Relaxed structures: C2/m Hf2Te(001) on P63/mmc Ti(0001)

4 cells of Hf2Te(001) on 15 of Ti(0001), with [1-10] along [5-4-10]; the film is strained by +2.0% and −3.4% in the plane and +0.9% along its normal. The learned potential PET-MAD placed the film on the substrate, for up to three pairs of terminations. DFT then relaxed up to 6 Å on each side of the interface, with the rest of the substrate held and the rest of the film rigid, and the same atoms of each slab alone.

The interface (64 Hf, 32 Te and 75 Ti atoms), relaxed in r2SCAN+rVV10:
171
Lattice="-1.465 7.6124 0 -14.65 0 0 0 0 43.2" pbc="T T F"
Ti -13.194 0.847 7.099
Ti -10.264 0.847 7.099
Ti -7.334 0.847 7.099
Ti -4.404 0.847 7.099
Ti -1.474 0.847 7.099
Ti -14.659 3.385 7.099
Ti -11.729 3.385 7.099
Ti -8.799 3.385 7.099
Ti -5.869 3.385 7.099
Ti -2.939 3.385 7.099
Ti -13.194 5.922 7.099
Ti -10.264 5.922 7.099
Ti -7.334 5.922 7.099
Ti -4.404 5.922 7.099
Ti -1.474 5.922 7.099
Ti -14.65 1.69 9.27
Ti -11.72 1.69 9.27
Ti -8.79 1.69 9.27
Ti -5.86 1.69 9.27
Ti -2.93 1.69 9.27
Ti -13.185 4.228 9.27
Ti -10.255 4.228 9.27
Ti -7.325 4.228 9.27
Ti -4.395 4.228 9.27
Ti -1.465 4.228 9.27
Ti -14.65 6.765 9.27
Ti -11.72 6.765 9.27
Ti -8.79 6.765 9.27
Ti -5.86 6.765 9.27
Ti -2.93 6.765 9.27
Ti -13.185 0.846 11.63
Ti -10.255 0.846 11.63
Ti -7.325 0.846 11.63
Ti -4.395 0.846 11.63
Ti -1.465 0.846 11.63
Ti -14.65 3.383 11.63
Ti -11.72 3.383 11.63
Ti -8.79 3.383 11.63
Ti -5.86 3.383 11.63
Ti -2.93 3.383 11.63
Ti -13.185 5.921 11.63
Ti -10.255 5.921 11.63
Ti -7.325 5.921 11.63
Ti -4.395 5.921 11.63
Ti -1.465 5.921 11.63
Ti -14.632 1.715 13.844
Ti -2.916 1.714 13.845
Ti -5.863 1.74 13.896
Ti -11.703 1.766 13.867
Ti -8.786 1.781 13.909
Ti -14.619 6.792 13.94
Ti -2.934 6.765 13.937
Ti -13.211 4.225 14.007
Ti -4.367 4.203 13.956
Ti -1.458 4.168 13.969
Ti -10.252 4.315 14.034
Ti -7.302 4.304 14.033
Ti -11.696 6.775 14.019
Ti -5.876 6.751 14.015
Ti -8.792 6.757 14.072
Ti -13.199 0.907 16.044
Ti -1.418 0.882 16.028
Ti -4.313 0.946 16.071
Ti -10.326 0.972 16.089
Ti -7.341 0.976 16.127
Ti -1.443 5.779 16.065
Ti -5.889 3.426 16.215
Ti -8.776 3.477 16.236
Ti -4.321 5.848 16.175
Ti -13.263 5.853 16.183
Ti -14.653 3.29 16.293
Ti -3.005 3.315 16.274
Ti -11.649 3.393 16.257
Ti -10.363 6.061 16.442
Ti -7.251 6.075 16.464
Te -1.449 7.293 18.387
Te -12.406 7.185 18.506
Te -5.193 7.179 18.494
Hf -9.092 1.813 18.574
Hf -5.484 1.805 18.568
Hf -12.685 1.876 18.611
Hf -1.854 1.854 18.616
Te -8.812 7.178 18.591
Te -7.215 4.069 18.897
Te -3.591 4.03 19.021
Te -10.854 4.053 18.996
Te -14.567 3.966 19.107
Hf -14.314 6.521 20.62
Hf -3.323 6.521 20.618
Hf -10.649 6.479 20.68
Hf -6.995 6.481 20.666
Hf -14.598 1.362 21.045
Hf -10.917 1.396 21.042
Hf -3.652 1.376 21.044
Hf -7.271 1.392 21.063
Hf -12.694 3.848 21.405
Hf -1.746 3.842 21.41
Hf -9 3.857 21.387
Hf -5.402 3.853 21.393
Hf -12.476 6.492 22.978
Hf -8.813 6.492 22.978
Hf -5.151 6.492 22.978
Hf -1.488 6.492 22.978
Hf -12.777 1.354 23.417
Hf -9.115 1.354 23.417
Hf -5.452 1.354 23.417
Hf -1.79 1.354 23.417
Hf -14.532 3.808 23.833
Hf -10.87 3.808 23.833
Hf -7.207 3.808 23.833
Hf -3.545 3.808 23.833
Te -14.296 6.432 25.255
Te -10.633 6.432 25.255
Te -6.971 6.432 25.255
Te -3.308 6.432 25.255
Hf -14.605 0.927 26.015
Hf -10.942 0.927 26.015
Hf -7.28 0.927 26.015
Hf -3.617 0.927 26.015
Te -12.723 3.168 25.986
Te -9.061 3.168 25.986
Te -5.398 3.168 25.986
Te -1.736 3.168 25.986
Hf -12.771 1.825 28.55
Hf -9.108 1.825 28.55
Hf -5.446 1.825 28.55
Hf -1.783 1.825 28.55
Te -12.454 7.197 28.579
Te -8.791 7.197 28.579
Te -5.129 7.197 28.579
Te -1.466 7.197 28.579
Te -14.544 3.933 29.311
Te -10.882 3.933 29.311
Te -7.219 3.933 29.311
Te -3.557 3.933 29.311
Hf -14.307 6.559 30.734
Hf -10.644 6.559 30.734
Hf -6.982 6.559 30.734
Hf -3.319 6.559 30.734
Hf -14.596 1.4 31.15
Hf -10.933 1.4 31.15
Hf -7.271 1.4 31.15
Hf -3.608 1.4 31.15
Hf -12.702 3.874 31.588
Hf -9.039 3.874 31.588
Hf -5.377 3.874 31.588
Hf -1.714 3.874 31.588
Hf -12.461 6.441 33.121
Hf -8.798 6.441 33.121
Hf -5.136 6.441 33.121
Hf -1.473 6.441 33.121
Hf -12.774 1.313 33.515
Hf -9.111 1.313 33.515
Hf -5.449 1.313 33.515
Hf -1.786 1.313 33.515
Hf -14.531 3.787 33.969
Hf -10.869 3.787 33.969
Hf -7.206 3.787 33.969
Hf -3.544 3.787 33.969
Te -14.277 6.364 35.464
Te -10.614 6.364 35.464
Te -6.952 6.364 35.464
Te -3.289 6.364 35.464
Hf -14.601 0.92 35.794
Hf -10.939 0.92 35.794
Hf -7.276 0.92 35.794
Hf -3.614 0.92 35.794
Te -12.736 3.062 36.197
Te -9.074 3.062 36.197
Te -5.411 3.062 36.197
Te -1.749 3.062 36.197

The strained slab of C2/m Hf2Te(001) alone (64 Hf and 32 Te atoms), relaxed in r2SCAN+rVV10:
96
Lattice="-1.465 7.6124 0 -14.65 0 0 0 0 32" pbc="T T F"
Te -12.42 7.399 7.085
Te -8.757 7.401 7.085
Te -5.095 7.398 7.085
Te -1.432 7.401 7.085
Hf -12.75 1.957 7.435
Hf -9.091 1.956 7.435
Hf -5.425 1.957 7.435
Hf -1.766 1.956 7.436
Te -14.545 4.123 7.841
Te -10.882 4.125 7.841
Te -7.22 4.123 7.841
Te -3.557 4.125 7.841
Hf -14.282 6.711 9.313
Hf -10.619 6.712 9.313
Hf -6.957 6.711 9.313
Hf -3.294 6.712 9.313
Hf -14.587 1.561 9.735
Hf -10.926 1.56 9.735
Hf -7.263 1.561 9.734
Hf -3.601 1.56 9.735
Hf -12.697 4.004 10.144
Hf -9.035 4.004 10.144
Hf -5.373 4.004 10.144
Hf -1.71 4.004 10.144
Hf -12.456 6.569 11.694
Hf -8.793 6.569 11.694
Hf -5.131 6.569 11.694
Hf -1.469 6.569 11.694
Hf -12.758 1.431 12.133
Hf -9.095 1.431 12.133
Hf -5.433 1.431 12.133
Hf -1.77 1.431 12.133
Hf -14.513 3.885 12.549
Hf -10.85 3.885 12.549
Hf -7.188 3.885 12.549
Hf -3.525 3.885 12.549
Te -14.276 6.509 13.972
Te -10.614 6.509 13.972
Te -6.951 6.509 13.972
Te -3.289 6.509 13.972
Hf -14.585 1.004 14.732
Hf -10.923 1.004 14.732
Hf -7.26 1.004 14.732
Hf -3.598 1.004 14.732
Te -12.704 3.245 14.702
Te -9.041 3.245 14.702
Te -5.379 3.245 14.702
Te -1.716 3.245 14.702
Hf -12.751 1.902 17.266
Hf -9.089 1.902 17.266
Hf -5.426 1.902 17.266
Hf -1.764 1.902 17.266
Te -12.434 7.274 17.295
Te -8.772 7.274 17.295
Te -5.109 7.274 17.295
Te -1.447 7.274 17.295
Te -14.525 4.01 18.027
Te -10.862 4.01 18.027
Te -7.2 4.01 18.027
Te -3.537 4.01 18.027
Hf -14.287 6.636 19.45
Hf -10.625 6.636 19.45
Hf -6.962 6.636 19.45
Hf -3.3 6.636 19.45
Hf -14.576 1.477 19.866
Hf -10.914 1.477 19.866
Hf -7.251 1.477 19.866
Hf -3.589 1.477 19.866
Hf -12.682 3.951 20.305
Hf -9.02 3.951 20.305
Hf -5.357 3.951 20.305
Hf -1.695 3.951 20.305
Hf -12.441 6.518 21.837
Hf -8.779 6.518 21.837
Hf -5.116 6.518 21.837
Hf -1.454 6.518 21.837
Hf -12.754 1.39 22.232
Hf -9.092 1.39 22.232
Hf -5.429 1.39 22.232
Hf -1.767 1.39 22.232
Hf -14.512 3.864 22.686
Hf -10.849 3.864 22.686
Hf -7.187 3.864 22.686
Hf -3.524 3.864 22.686
Te -14.257 6.441 24.181
Te -10.595 6.441 24.181
Te -6.932 6.441 24.181
Te -3.27 6.441 24.181
Hf -14.582 0.997 24.511
Hf -10.919 0.997 24.511
Hf -7.257 0.997 24.511
Hf -3.594 0.997 24.511
Te -12.717 3.139 24.914
Te -9.054 3.139 24.914
Te -5.392 3.139 24.914
Te -1.729 3.139 24.914
